Relaxed point defects in Hf6CN2 (P-31m)

Each is one defect in a periodic cell, named by the atoms that it adds and removes. Nearby atoms may have rearranged, and its site needn't be the most stable one. Unless it was free, the lattice is the bulk crystal's, which may come from another functional.

Pt in place of one Hf atom (C6Hf35N12Pt), relaxed in r2SCAN:
54
Lattice="-8.4162 -4.8591 0 8.4162 -4.8591 0 16.8324 0 10.4224" pbc="T T T"
N -2.797 -8.098 0.003
N 0.03 -6.514 0.013
C -2.854 -4.859 0.006
C 8.417 -4.859 0.046
N 0.03 -3.204 0.013
N -2.797 -1.62 0.003
Hf 4.636 -8.071 1.236
Hf 1.904 -6.472 1.238
Hf 1.904 -3.246 1.238
Hf 4.636 -1.647 1.236
Hf 7.449 -6.493 1.278
Hf -0.929 -4.859 1.262
Hf 4.683 -4.859 1.286
Hf 7.449 -3.225 1.278
Pt 9.996 -4.859 1.804
Hf 6.548 -8.082 3.909
Hf 3.752 -6.467 3.939
Hf 9.356 -6.466 3.935
Hf 0.937 -4.859 3.903
Hf 12.127 -4.859 3.93
Hf 3.752 -3.251 3.939
Hf 9.356 -3.252 3.935
Hf 6.548 -1.636 3.909
Hf 6.516 -4.859 3.959
N 8.417 -8.096 5.186
N 5.617 -6.487 5.21
N 11.212 -6.474 5.195
C 2.795 -4.859 5.202
C 8.417 -4.859 5.215
C 14.02 -4.859 5.171
N 5.617 -3.231 5.21
N 11.212 -3.244 5.195
N 8.417 -1.622 5.186
Hf 15.905 -4.859 6.444
Hf 10.279 -8.102 6.483
Hf 7.476 -6.497 6.506
Hf 13.096 -6.478 6.472
Hf 4.691 -4.859 6.487
Hf 10.295 -4.859 6.518
Hf 7.476 -3.222 6.506
Hf 13.096 -3.241 6.472
Hf 10.279 -1.616 6.483
Hf 12.202 -8.127 9.096
Hf 14.986 -6.472 9.127
Hf 17.745 -4.859 9.112
Hf 14.986 -3.247 9.127
Hf 12.202 -1.591 9.096
Hf 9.398 -6.452 9.203
Hf 6.564 -4.859 9.152
Hf 12.108 -4.859 9.181
Hf 9.398 -3.266 9.203
N 11.301 -6.591 10.31
N 11.301 -3.127 10.31
C 19.649 -4.859 10.411

Pt in place of one C atom (C5Hf36N12Pt), relaxed in r2SCAN:
54
Lattice="-8.4162 -4.8591 0 8.4162 -4.8591 0 16.8324 0 10.4224" pbc="T T T"
Hf -1.092 -7.816 1.115
Hf -6.219 -4.857 1.116
Hf -1.092 -1.897 1.115
Hf 4.691 -8.114 1.245
Hf 1.885 -6.459 1.216
Hf -0.952 -4.857 1.245
Hf 4.66 -4.857 1.216
Hf 1.885 -3.254 1.216
Hf 4.691 -1.599 1.245
Pt 8.42 -4.857 2.26
Hf 6.54 -8.114 3.905
Hf 3.746 -6.478 3.883
Hf 0.937 -4.856 3.883
Hf 12.183 -4.856 3.905
Hf 3.746 -3.235 3.883
Hf 6.54 -1.599 3.905
Hf 9.392 -6.538 4.019
Hf 6.479 -4.856 4.019
Hf 9.392 -3.175 4.019
N 8.403 -8.105 5.184
N 5.616 -6.497 5.184
N 11.244 -6.465 5.184
C 2.81 -4.856 5.162
C 14.032 -4.856 5.181
N 5.616 -3.216 5.184
N 11.244 -3.248 5.184
N 8.403 -1.608 5.184
C 8.421 -4.856 5.296
Hf 10.293 -8.099 6.471
Hf 7.483 -6.48 6.497
Hf 13.088 -6.49 6.454
Hf 4.676 -4.857 6.471
Hf 10.296 -4.857 6.497
Hf 15.918 -4.856 6.454
Hf 7.483 -3.233 6.497
Hf 13.088 -3.223 6.454
Hf 10.293 -1.614 6.471
Hf 12.164 -8.091 9.078
Hf 9.378 -6.514 9.076
Hf 14.956 -6.458 9.067
Hf 6.508 -4.857 9.076
Hf 12.182 -4.857 9.067
Hf 17.767 -4.857 9.078
Hf 14.956 -3.255 9.067
Hf 9.378 -3.2 9.076
Hf 12.164 -1.622 9.078
N 13.969 -8.109 10.355
N 11.246 -6.537 10.355
N 16.88 -6.429 10.355
C 14.032 -4.857 10.378
C 19.643 -4.857 10.383
N 16.88 -3.284 10.355
N 11.246 -3.176 10.355
N 13.969 -1.604 10.355

Pt in place of one N atom (C6Hf36N11Pt), relaxed in r2SCAN:
54
Lattice="-8.4162 -4.8591 0 8.4162 -4.8591 0 16.8324 0 10.4224" pbc="T T T"
Hf 2.196 -6.488 1.144
Hf -1.08 -4.572 1.144
Hf 7.315 -3.509 1.144
Hf 4.703 -8.074 1.226
Hf 7.455 -6.468 1.226
Hf 4.688 -4.887 1.226
Hf 10.309 -4.872 1.204
Hf 1.88 -3.213 1.205
Hf 4.657 -1.625 1.204
Pt 0.004 -6.477 2.273
Hf 6.544 -8.066 3.918
Hf 3.775 -6.486 3.918
Hf 9.362 -6.474 3.878
Hf 6.528 -4.877 3.918
Hf 12.161 -4.863 3.878
Hf 3.74 -3.233 3.878
Hf 0.959 -4.799 4.025
Hf 9.396 -3.283 4.025
Hf 6.491 -1.629 4.026
N 8.406 -8.083 5.189
N 5.615 -6.476 5.187
N 11.226 -6.476 5.157
C 2.831 -4.867 5.182
C 8.402 -4.87 5.183
C 14.03 -4.833 5.182
N 5.612 -3.256 5.189
N 11.245 -3.231 5.189
N 8.421 -1.617 5.323
Hf 10.298 -8.075 6.466
Hf 7.49 -6.487 6.455
Hf 13.075 -6.481 6.466
Hf 10.306 -4.873 6.466
Hf 15.903 -4.855 6.5
Hf 4.688 -4.847 6.455
Hf 7.484 -3.236 6.5
Hf 13.085 -3.235 6.455
Hf 10.292 -1.619 6.5
Hf 12.17 -8.09 9.069
Hf 9.357 -6.486 9.069
Hf 14.928 -6.481 9.071
Hf 6.535 -4.881 9.072
Hf 12.152 -4.852 9.07
Hf 17.788 -4.82 9.071
Hf 9.38 -3.268 9.071
Hf 14.953 -3.212 9.072
Hf 12.19 -1.618 9.072
N 13.972 -8.084 10.348
C 8.465 -4.9 10.348
C 13.972 -4.873 10.348
C 19.658 -4.797 10.348
N 11.245 -3.294 10.348
N 16.877 -3.191 10.348
N 11.226 -6.476 10.378
N 14.032 -1.617 10.362
